Relaxed surfaces of YAg8Al4 (I4/mmm)

Miller indices refer to the conventional cell with roughly a = 9.3 Å, c = 5.4 Å. A slab's termination, or an adsorbate's site, needn't be the most stable one. Unless it was free, the lattice is the bulk crystal's, which may come from another functional.

A (100) slab (24 Ag, 12 Al and 3 Y atoms), relaxed in r2SCAN with the first 13 atoms held:
39
Lattice="5.3574 0 0 0 9.2286 0 0 0 27.6962" pbc="T T F"
Ag 2.679 4.614 12.264
Ag 2.679 0 12.822
Al 1.339 2.307 13.125
Al 4.018 2.307 13.125
Al 1.339 6.921 13.125
Al 4.018 6.921 13.125
Ag 0 4.614 13.428
Ag 0 0 13.985
Ag 2.679 1.447 15.432
Ag 0 2.61 15.432
Y 2.679 4.614 15.432
Ag 0 6.618 15.432
Ag 2.679 7.782 15.432
Ag 0 0 7.854
Ag 0 4.614 8.239
Al 1.321 2.292 8.495
Al 4.036 2.292 8.495
Al 1.321 6.936 8.495
Al 4.036 6.936 8.495
Ag 2.679 0 8.714
Ag 2.679 4.614 9.104
Y 0 0 10.85
Ag 2.679 2.028 10.809
Ag 0 3.163 10.824
Ag 0 6.065 10.824
Ag 2.679 7.201 10.809
Ag 0 0 16.857
Ag 0 4.614 17.4
Al 1.347 2.304 17.73
Al 4.011 2.304 17.73
Al 1.347 6.925 17.73
Al 4.011 6.925 17.73
Ag 2.679 0 18.077
Ag 2.679 4.614 18.79
Y 0 0 19.868
Ag 0 3.16 19.951
Ag 0 6.069 19.951
Ag 2.679 2.002 20.098
Ag 2.679 7.227 20.098

A (100) slab (48 Ag, 24 Al and 6 Y atoms), relaxed in r2SCAN with the first 30 atoms held:
78
Lattice="9.2286 0 0 0 10.7148 0 0 0 29.143" pbc="T T F"
Ag 4.614 2.679 12.264
Ag 4.614 8.036 12.264
Ag 0 2.679 12.822
Ag 0 8.036 12.822
Al 2.307 1.339 13.125
Al 6.921 1.339 13.125
Al 2.307 4.018 13.125
Al 6.921 4.018 13.125
Al 2.307 6.697 13.125
Al 6.921 6.697 13.125
Al 2.307 9.375 13.125
Al 6.921 9.375 13.125
Ag 4.614 0 13.428
Ag 4.614 5.357 13.428
Ag 0 0 13.985
Ag 0 5.357 13.985
Ag 2.61 0 15.432
Ag 6.618 0 15.432
Ag 1.447 2.679 15.432
Y 4.614 2.679 15.432
Ag 7.782 2.679 15.432
Ag 2.61 5.357 15.432
Ag 6.618 5.357 15.432
Ag 1.447 8.036 15.432
Y 4.614 8.036 15.432
Ag 7.782 8.036 15.432
Ag 0 0 16.879
Ag 0 5.357 16.879
Ag 4.614 0 17.436
Ag 4.614 5.357 17.436
Ag 0 -0.001 7.884
Ag 4.614 5.354 8.219
Ag 4.614 10.711 8.233
Al 2.284 1.33 8.483
Al 6.945 1.33 8.483
Al 2.278 4.048 8.541
Al 6.951 4.048 8.541
Al 2.279 6.664 8.545
Al 6.95 6.664 8.545
Al 2.285 9.381 8.482
Al 6.943 9.381 8.482
Ag 0 2.72 8.742
Ag 0 7.992 8.735
Ag 4.614 2.679 9.137
Ag 4.614 8.029 9.136
Y 0 5.358 10.703
Ag 2.032 2.668 10.818
Ag 7.197 2.668 10.818
Ag 2.027 8.047 10.818
Ag 7.202 8.047 10.818
Ag 3.156 10.713 10.815
Ag 6.073 10.713 10.815
Y 0 0.001 10.877
Ag 3.179 5.358 10.851
Ag 6.05 5.358 10.851
Al 2.313 1.347 17.738
Al 6.916 1.347 17.738
Al 2.282 6.694 17.727
Al 6.947 6.694 17.727
Al 2.273 9.371 17.733
Al 6.955 9.371 17.733
Al 2.316 4.008 17.754
Al 6.913 4.008 17.754
Ag 0 2.675 18.079
Ag 0 8.028 18.178
Ag 4.614 8.072 18.558
Ag 4.614 2.676 18.804
Y 0 0.006 19.885
Y 0 5.327 19.881
Ag 3.142 5.328 20.016
Ag 6.086 5.328 20.016
Ag 3.156 10.7 19.988
Ag 6.073 10.7 19.988
Ag 1.992 2.652 20.11
Ag 7.237 2.652 20.11
Ag 2.063 8.02 20.132
Ag 7.166 8.02 20.132
Ag 4.614 7.464 21.224

A (101) slab (24 Ag, 12 Al and 3 Y atoms), relaxed in r2SCAN with the first 13 atoms held:
39
Lattice="7.054 0 0 1.0172 6.9803 0 0 0 27.8893" pbc="T T F"
Ag 5.743 4.967 12.283
Ag 2.072 1.792 12.563
Ag 4.726 0.636 13.289
Al 6.545 2.61 13.289
Ag 1.311 4.585 13.289
Al 3.527 6.101 13.289
Ag 3.965 3.429 14.016
Ag 0.294 0.254 14.296
Ag 2.948 0.636 15.606
Al 5.528 1.731 15.606
Ag 1.055 2.825 15.606
Al 2.51 5.221 15.606
Y 6.037 5.221 15.606
Ag 7.871 6.807 7.931
Ag 4.031 3.486 8.302
Al 4.581 0.904 8.639
Ag 6.675 2.515 8.605
Al 1.556 4.403 8.639
Ag 3.451 6.242 8.605
Ag 5.995 5.185 9.403
Ag 2.179 1.885 9.577
Al 3.532 0.022 10.947
Al 0.531 3.492 10.947
Ag 4.948 2.394 11.04
Ag 3.082 4.551 11.04
Y 8.064 6.974 10.993
Ag 3.69 3.191 16.889
Ag 0.07 0.061 17.213
Al 4.479 0.861 17.947
Ag 6.333 2.888 17.872
Al 1.498 4.308 17.947
Ag 3.771 5.85 17.872
Ag 1.889 1.633 18.899
Ag 6.378 5.516 19.087
Y 4.064 3.515 20.008
Ag 6.106 1.146 20.133
Ag 2.015 5.877 20.133
Al 7.546 3.435 20.326
Al 4.488 6.972 20.326

A (110) slab (16 Ag, 8 Al and 2 Y atoms), relaxed in r2SCAN with the first 10 atoms held:
26
Lattice="5.3574 0 0 2.6787 6.5256 0 0 0 27.3282" pbc="T T F"
Ag 2.679 1.417 12.33
Ag 5.357 5.109 12.33
Ag 5.357 2.24 13.153
Ag 2.679 4.286 13.153
Al 1.339 0 14.176
Al 4.018 0 14.176
Ag 2.679 2.24 15.199
Ag 5.357 4.286 15.199
Ag 5.357 1.417 16.021
Ag 2.679 5.109 16.021
Al 1.326 0 7.687
Al 4.032 0 7.687
Ag 5.357 2.199 8.682
Ag 2.679 4.327 8.682
Ag 2.679 1.463 9.45
Ag 5.357 5.063 9.45
Y 0 0 10.913
Al 1.339 3.263 10.924
Al 4.018 3.263 10.924
Y 2.679 0 17.43
Al 1.339 3.263 17.402
Al 4.018 3.263 17.402
Ag 5.357 1.367 18.91
Ag 2.679 5.159 18.91
Ag 2.679 2.28 19.519
Ag 5.357 4.246 19.519

A (111) slab (40 Ag, 20 Al and 5 Y atoms), relaxed in r2SCAN with the first 24 atoms held:
65
Lattice="10.671 0 0 -2.6897 10.3264 0 0 0 25.0027" pbc="T T F"
Ag 0.388 1.491 10.62
Ag 6.636 9.575 10.62
Al -0.022 4.141 10.756
Al 5.314 4.141 10.756
Al -1.367 9.304 10.756
Al 3.969 9.304 10.756
Ag -0.432 6.791 10.892
Ag 1.301 9.033 10.892
Ag 2.646 3.372 11.142
Ag 5.385 6.916 11.142
Y 7.981 2.079 11.791
Ag 2.646 0.786 12.44
Ag 7.888 7.568 12.44
Ag 1.301 5.451 12.69
Ag 3.034 7.694 12.69
Al 5.314 0.017 12.826
Al 10.649 0.017 12.826
Al 3.969 5.18 12.826
Al 9.304 5.18 12.826
Ag 4.903 2.667 12.962
Ag 6.636 4.909 12.962
Ag 0.05 2.792 13.212
Ag 5.292 9.574 13.212
Y -0.044 8.282 13.861
Y 10.625 0.036 7.996
Ag -0.236 5.508 8.436
Ag 2.592 9.166 8.436
Al -0.027 8.269 8.541
Al 1.361 3.131 8.57
Ag 3.986 3.332 8.592
Ag 5.762 5.63 8.592
Al 5.295 8.22 8.57
Al 6.719 3.054 8.733
Ag 7.617 0.586 8.762
Ag 9.334 2.808 8.762
Ag 2.738 0.713 9.038
Ag 7.981 7.497 9.038
Y 2.611 6.229 9.726
Ag 5.248 1.358 10.37
Ag 7.99 4.906 10.37
Ag 2.559 3.435 14.446
Ag 5.303 6.984 14.446
Ag 6.662 1.325 14.696
Ag 8.379 3.545 14.696
Al 3.932 1.058 14.88
Al 2.608 6.232 14.901
Al 7.949 6.254 14.88
Al 9.296 1.062 14.987
Ag 1.288 0.795 15.077
Ag 7.536 8.88 15.077
Ag -0.04 5.402 15.261
Ag 2.744 9.004 15.261
Y 5.302 4.149 15.939
Ag -0.058 2.82 16.573
Ag 5.237 9.672 16.573
Ag -1.381 7.528 16.819
Ag 0.348 9.765 16.819
Al 1.223 7.302 16.92
Al 2.722 2.222 16.983
Al 7.827 2.198 17.027
Al 6.517 7.133 16.983
Ag 2.163 4.743 17.053
Ag 3.937 7.038 17.053
Ag 5.34 1.202 17.169
Ag 8.164 4.856 17.169

A (310) slab (64 Ag, 32 Al and 8 Y atoms), relaxed in r2SCAN:
104
Lattice="5.3574 0 0 0 29.1836 0 0 0 26.9734" pbc="T T F"
Al 1.37 0.026 7.769
Al 3.987 0.026 7.769
Ag 2.679 2.349 8.102
Ag 2.679 23.374 8.246
Ag 0 8.849 8.263
Ag 0 16.785 8.359
Ag 2.679 9.839 8.465
Ag 0 24.331 8.456
Ag 0 2.119 8.884
Al 1.366 4.51 9.025
Al 3.991 4.51 9.025
Ag 2.679 6.926 9.059
Al 1.33 18.945 9.122
Al 4.027 18.945 9.122
Ag 0 21.358 9.11
Ag 2.679 16.533 9.244
Y 2.679 26.305 9.193
Y 0 11.721 9.311
Ag 0 28.041 9.642
Ag 2.679 13.737 9.675
Ag 0 6.541 10.034
Ag 2.679 21.044 10.04
Ag 0 14.69 10.121
Ag 2.679 0.11 10.192
Al 1.347 8.823 10.636
Al 4.01 8.823 10.636
Al 1.331 23.324 10.594
Al 4.026 23.324 10.594
Ag 2.679 2.895 10.955
Ag 2.679 11.156 10.961
Ag 0 25.601 11.004
Ag 0 17.444 11.149
Ag 0 3.939 11.293
Ag 2.679 18.554 11.462
Ag 0 0.988 11.791
Y 2.679 5.877 11.999
Al 1.334 13.196 12.018
Al 4.024 13.196 12.018
Ag 2.679 15.639 11.996
Al 1.332 27.696 12.017
Al 4.026 27.696 12.017
Y 0 20.442 12.072
Ag 2.679 25.243 12.112
Ag 0 10.695 12.15
Ag 0 7.714 12.662
Ag 2.679 22.298 12.661
Ag 2.679 0.628 13
Ag 0 23.435 13.04
Ag 2.679 8.844 13.067
Ag 0 15.258 13.118
Al 1.337 2.891 13.385
Al 4.02 2.891 13.385
Al 1.337 17.538 13.589
Al 4.02 17.538 13.589
Ag 0 5.171 13.856
Ag 2.679 11.584 13.907
Ag 0 26.177 13.933
Ag 2.679 19.8 13.974
Ag 0 12.714 14.311
Ag 2.679 27.314 14.313
Ag 0 9.733 14.823
Ag 2.679 24.369 14.861
Y 0 29.17 14.902
Ag 2.679 4.789 14.977
Al 1.334 7.233 14.956
Al 4.024 7.233 14.956
Y 2.679 14.552 14.975
Al 1.332 21.916 14.956
Al 4.026 21.916 14.956
Ag 0 19.441 15.183
Ag 2.679 1.874 15.511
Ag 0 16.489 15.68
Ag 0 2.985 15.825
Ag 2.679 9.272 16.013
Ag 2.679 17.534 16.018
Ag 0 24.011 15.97
Al 1.347 11.605 16.338
Al 4.01 11.605 16.338
Al 1.331 26.288 16.379
Al 4.026 26.288 16.379
Ag 2.679 20.319 16.782
Ag 0 5.739 16.852
Ag 0 13.887 16.939
Ag 2.679 28.568 16.933
Ag 2.679 6.692 17.299
Ag 0 21.571 17.331
Ag 2.679 3.896 17.729
Y 0 8.707 17.662
Y 2.679 23.307 17.78
Al 1.33 1.483 17.852
Al 4.027 1.483 17.852
Ag 2.679 13.502 17.914
Al 1.366 15.919 17.949
Al 3.991 15.919 17.949
Ag 0 28.254 17.863
Ag 0 18.309 18.09
Ag 2.679 10.589 18.509
Ag 0 25.281 18.517
Ag 0 3.643 18.615
Ag 0 11.579 18.711
Ag 2.679 26.238 18.727
Ag 2.679 18.08 18.871
Al 1.37 20.402 19.204
Al 3.987 20.402 19.204

A (211) slab (32 Ag, 16 Al and 4 Y atoms), relaxed in r2SCAN with the first 19 atoms held:
52
Lattice="7.054 0 0 -3.0516 9.8919 0 0 0 27.668" pbc="T T F"
Ag 4.726 2.393 11.349
Ag 0.294 3.202 12.059
Ag 2.948 4.563 12.159
Ag 1.93 7.775 12.256
Al 2.51 1.862 12.769
Al 4.511 6.808 12.769
Ag 0.038 5.841 13.282
Ag -0.98 9.054 13.379
Ag 4.726 0.523 13.479
Ag 0.294 1.332 14.189
Al 1.493 3.725 14.404
Y 5.02 3.725 14.404
Al 3.494 8.671 14.404
Ag 2.691 6.117 14.619
Ag -1.741 6.926 15.329
Ag 0.913 8.288 15.429
Ag 2.948 1.608 15.526
Al 5.528 0.641 16.039
Al 0.475 5.587 16.039
Ag 1.309 3.773 7.788
Al 2.581 6.059 7.823
Al 0.506 1.165 8.023
Ag 3.723 8.538 8.048
Y -1.023 6.227 8.136
Ag -0.736 9.363 8.757
Ag 4.967 0.852 8.93
Ag 3.928 4.09 9.065
Al -0.598 3.094 9.392
Al 1.468 7.999 9.364
Ag 2.095 2.101 10.044
Ag 1.056 5.367 10.218
Ag 3.686 6.727 10.244
Ag -0.739 7.524 10.957
Al -1.519 4.939 11.141
Al 0.487 9.863 11.125
Y 3.977 9.884 11.131
Ag -1.964 9.552 16.51
Ag 0.07 2.854 16.673
Ag 2.71 4.232 16.714
Ag 5.303 5.039 17.36
Al -0.513 7.474 17.633
Al 4.426 2.488 17.723
Y 2.995 7.438 17.656
Ag 0.659 9.861 17.973
Ag 6.406 0.767 18.616
Ag 0.961 5.209 18.746
Ag 1.92 2.147 18.844
Al 3.419 4.52 19.327
Al -1.668 9.257 19.311
Ag -1.035 3.426 19.596
Ag -1.914 6.523 19.755
Ag 0.675 7.788 19.913

A (001) slab (32 Ag, 16 Al and 4 Y atoms), relaxed in r2SCAN:
52
Lattice="9.2286 0 0 0 9.2286 0 0 0 26.0148" pbc="T T F"
Al 2.159 7.139 7.837
Al 7.07 7.139 7.837
Ag 2.585 4.641 8.948
Ag 6.643 4.641 8.948
Ag 4.614 6.629 8.888
Ag 4.614 2.641 9.013
Ag 0 6.118 9.014
Ag 3.201 9.2 9.132
Ag 6.028 9.2 9.132
Ag 0 3.319 9.242
Y 0 9.203 9.19
Al 2.266 2.265 10.118
Al 6.963 2.265 10.118
Al 2.345 6.842 10.457
Al 6.884 6.842 10.457
Ag 4.614 1.364 11.604
Y 4.614 4.571 11.609
Ag 0 1.944 11.703
Ag 1.433 4.584 11.693
Ag 7.796 4.584 11.693
Ag 0 7.18 11.739
Ag 4.614 7.736 11.709
Ag 1.982 9.194 11.699
Ag 7.246 9.194 11.699
Al 2.345 2.305 12.879
Al 6.884 2.305 12.879
Al 2.269 6.919 13.136
Al 6.959 6.919 13.136
Ag 4.614 2.565 14.275
Ag 0 3.122 14.306
Ag 2.632 4.58 14.315
Ag 6.597 4.58 14.315
Ag 4.614 6.558 14.312
Ag 3.182 9.198 14.322
Ag 6.047 9.198 14.322
Ag 0 5.978 14.41
Y 0 9.185 14.405
Al 2.27 2.228 15.558
Al 6.959 2.228 15.558
Al 2.348 6.879 15.897
Al 6.88 6.879 15.897
Y 4.614 4.589 16.824
Ag 4.614 7.934 16.773
Ag 1.413 4.586 16.883
Ag 7.815 4.586 16.883
Ag 4.614 1.504 17.001
Ag 0 7.256 17.002
Ag 2.029 0.026 17.067
Ag 7.2 0.026 17.067
Ag 0 2.015 17.127
Al 2.455 2.524 18.177
Al 6.773 2.524 18.177

A (321) slab (40 Ag, 20 Al and 5 Y atoms), relaxed in r2SCAN with the first 19 atoms held:
65
Lattice="7.054 0 0 1.968 14.0036 0 0 0 26.8476" pbc="T T F"
Ag 6.331 7.242 11.464
Ag 2.072 1.796 11.838
Al 5.528 4.809 12.269
Al 6.512 11.811 12.269
Ag 1.93 7.822 12.7
Ag 4.726 2.377 13.074
Ag 1.674 10.675 13.272
Y 0 0 13.424
Al 3.527 0 13.424
Ag 2.948 4.676 13.355
Al 4.511 7.002 13.424
Ag 6.074 9.327 13.492
Ag 7.348 3.329 13.576
Ag 4.296 11.627 13.774
Ag 7.092 6.181 14.148
Al 2.51 2.193 14.579
Al 3.494 9.194 14.579
Ag 6.95 12.207 15.009
Ag 2.691 6.762 15.384
Al 3.645 3.042 7.896
Ag 8.003 13.09 8.326
Ag 3.677 7.708 8.514
Ag 5.724 1.887 8.64
Al 2.525 5.224 8.744
Ag 3.113 0.463 8.753
Ag 1.848 10.005 8.829
Al 3.563 12.07 8.824
Y 5.936 5.25 8.944
Ag 6.213 8.654 8.941
Ag 1.31 2.888 9.061
Ag 6.046 11.503 9.541
Al 1.391 7.414 9.773
Al 0.626 0.438 9.89
Ag 3.884 3.517 10.576
Ag 1.696 12.027 10.846
Ag 4.967 0.314 11.02
Ag 3.668 6.344 10.985
Al 6.559 2.623 11.062
Y 4.009 9.637 11.1
Al 7.504 9.612 11.106
Ag 1.066 4.962 11.165
Ag 4.294 12.955 11.286
Ag 4.749 1.089 15.563
Ag 7.947 9.019 15.599
Al 1.504 4.395 15.75
Y 5.035 4.413 15.668
Al 2.473 11.376 15.744
Ag 4.062 13.7 15.793
Ag 5.336 7.717 15.861
Ag 0.288 1.99 16.045
Ag 5.12 10.549 16.506
Al 8.434 13.539 16.931
Al 7.559 6.608 17.007
Ag 2.997 2.551 17.345
Ag 7.726 11.072 17.723
Y 2.97 8.687 17.833
Ag 2.71 5.442 17.935
Ag 5.903 13.503 17.923
Ag 7.133 4.025 18.046
Al 5.541 1.742 18.147
Al 6.468 8.848 18.096
Ag 3.404 12.053 18.115
Ag 5.304 6.437 18.384
Ag 1.133 0.82 18.487
Al 4.599 4.001 18.909

A (112) slab (40 Ag, 20 Al and 5 Y atoms), relaxed in r2SCAN with the first 24 atoms held:
65
Lattice="7.054 0 0 0 13.0513 0 0 0 27.6902" pbc="T T F"
Ag 4.982 2.24 11.756
Ag 4.982 10.811 11.756
Ag 5.743 5.109 12.068
Ag 5.743 7.943 12.068
Y 0 0 12.606
Al 3.527 0 12.606
Al 3.527 6.526 12.606
Ag 1.311 5.109 13.144
Ag 1.311 7.943 13.144
Ag 2.072 2.24 13.457
Ag 2.072 10.811 13.457
Al 6.545 3.263 13.845
Al 6.545 9.788 13.845
Ag 3.965 4.286 14.234
Ag 3.965 8.765 14.234
Ag 4.726 1.417 14.546
Ag 4.726 11.634 14.546
Al 2.51 0 15.084
Al 2.51 6.526 15.084
Y 6.037 6.526 15.084
Ag 0.294 1.417 15.622
Ag 0.294 11.634 15.622
Ag 1.055 4.286 15.935
Ag 1.055 8.765 15.935
Al 5.245 0 7.626
Y 2.04 0 7.987
Ag 3.313 5.095 8.358
Ag 3.313 7.956 8.358
Ag 4.016 2.282 8.627
Ag 4.016 10.769 8.627
Al 1.496 3.292 8.763
Al 1.496 9.76 8.763
Ag 6.007 4.239 9.344
Ag 6.007 8.812 9.344
Ag 6.731 1.433 9.398
Ag 6.731 11.618 9.398
Al 4.736 6.526 9.989
Al 4.552 0 10.185
Y 1.031 6.526 10.177
Ag 2.254 1.412 10.719
Ag 2.254 11.639 10.719
Ag 3.09 4.254 11.087
Ag 3.09 8.798 11.087
Al 0.513 3.261 11.329
Al 0.513 9.79 11.329
Al 5.518 3.281 16.343
Al 5.518 9.77 16.343
Ag 2.946 2.257 16.597
Ag 2.946 10.795 16.597
Ag 3.775 5.147 17.025
Ag 3.775 7.905 17.025
Al 1.508 0 17.52
Y 4.973 0 17.565
Al 1.457 6.526 17.672
Ag 6.356 5.081 18.168
Ag 6.356 7.97 18.168
Ag 6.965 2.199 18.461
Ag 6.965 10.853 18.461
Al 4.478 3.129 18.823
Ag 1.953 4.128 18.826
Ag 1.953 8.923 18.826
Al 4.478 9.923 18.823
Ag 2.614 1.43 19.452
Ag 2.614 11.621 19.452
Al 0.345 0 19.896

A (111) slab (80 Ag, 40 Al and 10 Y atoms), relaxed in r2SCAN:
130
Lattice="10.671 0 0 5.3794 20.6529 0 0 0 25.6518" pbc="T T F"
Y 0.054 0.051 8.076
Ag 8.07 9.11 8.439
Ag 10.906 5.456 8.466
Ag 13.613 15.918 8.488
Ag 10.805 19.561 8.512
Al 9.307 3.072 8.599
Ag 6.681 3.3 8.606
Ag 4.892 5.591 8.589
Al 5.461 8.119 8.615
Al 10.554 8.122 8.596
Al 11.952 13.63 8.623
Ag 9.379 13.688 8.577
Ag 7.605 15.993 8.599
Al 8.041 18.567 8.606
Al 13.368 18.618 8.596
Al 3.931 3.028 8.747
Al 6.669 13.414 8.709
Ag 3.036 0.571 8.803
Ag 1.327 2.785 8.812
Ag 5.801 10.937 8.783
Ag 4.055 13.195 8.779
Ag 10.649 11.022 9.024
Ag 7.937 0.713 9.102
Ag 2.674 7.497 9.059
Ag 5.372 17.847 9.078
Y 8.064 6.179 9.728
Y 10.743 16.608 9.729
Ag 5.402 1.342 10.395
Ag 2.668 4.904 10.376
Ag 8.18 11.692 10.353
Ag 5.381 15.278 10.375
Ag 4.02 9.572 10.468
Ag 12.958 11.829 10.473
Al 12.016 9.292 10.577
Ag 10.279 1.494 10.747
Al 5.348 4.125 10.739
Al 6.673 9.285 10.721
Al 8.054 14.478 10.725
Al 13.37 14.477 10.738
Ag 6.737 19.891 10.739
Al 10.664 4.098 10.773
Al 9.369 19.616 10.782
Al 14.73 19.634 10.8
Ag 11.088 6.797 10.944
Ag 9.384 9.027 10.928
Ag 13.814 17.171 10.991
Ag 12.104 19.37 11
Ag 8.037 3.358 11.179
Ag 5.306 6.922 11.159
Ag 10.742 13.738 11.175
Ag 7.992 17.267 11.197
Y 5.37 12.391 11.715
Y 2.674 2.071 11.845
Ag 2.79 7.578 12.365
Ag 10.726 11.127 12.366
Ag 8.059 0.801 12.54
Ag 5.501 17.917 12.531
Ag 9.36 5.431 12.716
Ag 7.623 7.693 12.705
Al 2.705 10.342 12.692
Ag 12.062 15.782 12.717
Ag 10.327 18.018 12.726
Al 1.367 5.18 12.826
Al 6.702 5.18 12.826
Al 8.037 10.346 12.79
Al 4.057 15.507 12.826
Al 9.392 15.507 12.826
Al 5.367 0.015 12.862
Ag 5.781 2.667 12.947
Ag 4.045 4.929 12.936
Ag 8.457 12.995 12.926
Ag 6.722 15.232 12.934
Al 0.029 0.019 12.959
Ag 5.346 9.56 13.112
Ag 13.283 13.096 13.121
Ag 10.614 2.783 13.287
Ag 8.058 19.886 13.286
Y 10.731 8.289 13.807
Y 13.414 18.622 13.937
Ag 8.098 3.438 14.492
Ag 5.367 7.002 14.473
Ag 10.792 13.746 14.455
Ag 8.042 17.275 14.477
Ag 4.02 1.334 14.723
Ag 2.317 3.564 14.707
Ag 6.68 11.643 14.652
Ag 4.97 13.842 14.661
Al 6.731 1.075 14.931
Al 8.056 6.235 14.913
Al 2.741 6.263 14.879
Ag 3.125 8.867 14.905
Ag 12.047 11.122 14.913
Al 4.054 11.379 14.851
Al 9.415 11.398 14.87
Al 5.414 16.537 14.914
Al 10.73 16.535 14.927
Al 1.389 1.069 15.074
Ag 9.385 0.788 15.184
Ag 5.826 19.185 15.178
Ag 10.737 5.456 15.276
Ag 8.003 9.018 15.257
Ag 13.403 15.735 15.277
Ag 10.604 19.321 15.299
Y 5.341 4.181 15.923
Y 8.041 14.405 15.923
Ag 5.467 9.647 16.55
Ag 10.73 2.864 16.593
Ag 13.412 13.166 16.574
Ag 8.135 19.991 16.628
Ag 12.078 7.576 16.84
Ag 10.368 9.789 16.849
Al 9.473 7.332 16.905
Al 12.115 17.599 16.943
Ag 14.729 17.818 16.872
Ag 12.983 20.076 16.868
Al 7.944 2.241 17.037
Ag 6.724 7.06 17.046
Al 10.743 12.446 17.046
Al 6.832 17.384 17.028
Al 2.85 2.238 17.056
Ag 8.513 4.77 17.063
Al 4.097 7.289 17.053
Ag 7.979 11.452 17.14
Al 5.416 12.395 17.056
Ag 11.179 15.02 17.053
Ag 9.405 17.325 17.075
Ag 5.335 1.25 17.213
Ag 2.499 4.904 17.186
Ag 5.171 15.096 17.164
Y 13.351 10.309 17.576

A (321) slab (80 Ag, 40 Al and 10 Y atoms), relaxed in r2SCAN:
130
Lattice="14.1412 0 0 -1.9634 13.9708 0 0 0 26.8476" pbc="T T F"
Al 5.609 13.407 7.892
Al -1.495 13.611 7.931
Ag 2.037 10.499 8.33
Ag 3.072 3.637 8.36
Ag 12.117 0.047 8.462
Ag 11.145 6.996 8.506
Ag 4.796 11.15 8.631
Al 2.544 0.908 8.712
Ag 5.752 4.414 8.75
Al 9.578 0.862 8.758
Ag 0.082 2.165 8.818
Al 1.359 7.785 8.823
Al 8.541 7.754 8.76
Ag -0.932 9.16 8.815
Ag 3.076 13.625 8.805
Ag 12.503 4.643 8.937
Ag 3.811 6.546 8.853
Y 8.13 11.421 8.94
Ag 11.453 11.567 8.911
Ag 7.127 1.794 9.044
Y 9.212 4.4 9.039
Ag 6.116 8.615 9.121
Ag 0.175 12.25 9.49
Ag 1.133 5.233 9.564
Al 11.609 2.252 9.814
Al 10.593 9.222 9.796
Al 4.611 2.128 9.887
Al 3.577 9.049 9.898
Ag 7.094 6.225 10.415
Ag 6.103 13.207 10.56
Ag 2.058 2.636 10.842
Ag 1.052 9.637 10.842
Ag 9.842 6.854 11.02
Ag 3.072 11.718 10.977
Ag 8.875 13.817 10.975
Al -0.482 3.545 11.096
Al 6.629 3.495 11.061
Ag 4.069 4.757 11.073
Y -0.985 7.014 11.087
Al 5.592 10.428 11.057
Al 12.656 10.514 11.097
Y 14.132 0.011 11.177
Ag 9.159 2.244 11.221
Ag 8.143 9.226 11.176
Ag 3.338 0.192 11.252
Ag 2.317 7.191 11.335
Ag 11.156 4.371 11.508
Ag 10.153 11.336 11.461
Ag 6.12 0.847 11.805
Ag 5.137 7.778 11.838
Al 1.54 4.831 12.32
Al 8.627 4.79 12.289
Al 7.635 11.729 12.271
Al 0.538 11.829 12.27
Ag 12.066 1.831 12.622
Ag 11.116 8.824 12.667
Ag 5.098 12.197 13.03
Ag 6.087 5.22 13.064
Ag 0.688 2.485 13.299
Ag -0.265 9.478 13.305
Ag 9.089 0.297 13.37
Y 4.059 2.625 13.424
Al 10.646 6.129 13.445
Ag 8.114 7.323 13.372
Y 3.078 9.61 13.424
Al 2.593 13.095 13.379
Al 9.651 13.092 13.403
Ag 7.43 2.765 13.548
Ag 13.171 4.953 13.478
Al 3.562 6.125 13.469
Ag 6.42 9.742 13.543
Ag 12.182 11.897 13.475
Ag 2.031 0.03 13.784
Ag 1.057 7.023 13.817
Ag 10.194 3.418 14.225
Ag 9.18 10.397 14.181
Al 6.579 0.418 14.528
Al 13.633 0.459 14.559
Al 5.617 7.391 14.578
Al 12.661 7.492 14.577
Ag 1.999 4.403 15.043
Ag 1.018 11.443 15.009
Ag 11.104 0.879 15.339
Ag 10.144 7.885 15.386
Ag 3.838 12.03 15.513
Ag 13.101 3.006 15.627
Ag 4.781 5.058 15.596
Y 8.128 5.238 15.671
Ag 12.153 9.994 15.672
Ag 4.049 0.493 15.775
Al 8.601 1.705 15.751
Al 1.49 1.755 15.787
Al 7.641 8.707 15.751
Al 0.564 8.793 15.791
Y 7.14 12.207 15.76
Ag 10.454 12.366 15.827
Ag 11.421 5.404 15.873
Ag 3.083 7.502 15.871
Ag 6.061 2.614 16.006
Ag 5.103 9.584 16.006
Ag 0.052 6.013 16.288
Ag -0.939 12.995 16.432
Al 2.578 10.171 16.949
Al 10.65 2.998 17.034
Al 3.508 3.121 16.961
Al 9.704 9.998 17.052
Ag 6.986 0.017 17.283
Ag 5.98 6.97 17.358
Ag 0.039 10.605 17.726
Y 13.047 0.85 17.808
Ag 0.991 3.456 17.804
Ag 9.757 0.607 17.91
Ag 8.843 7.654 17.937
Y 12.166 7.799 17.908
Ag 8.037 3.085 18.03
Ag 3.079 5.596 18.043
Ag 7.087 10.061 18.032
Al 4.796 11.435 18.024
Ag 2.345 12.674 17.994
Ag 2.367 0.836 18.098
Al 5.575 4.342 18.136
Al 12.682 4.387 18.09
Al 11.756 11.466 18.087
Ag 1.359 8.07 18.216
Ag 9.151 12.224 18.342
Ag 10.142 5.203 18.386
Ag 5.046 1.613 18.488
Ag 4.119 8.721 18.517
Al 7.65 5.61 18.917
Al 0.546 5.813 18.955
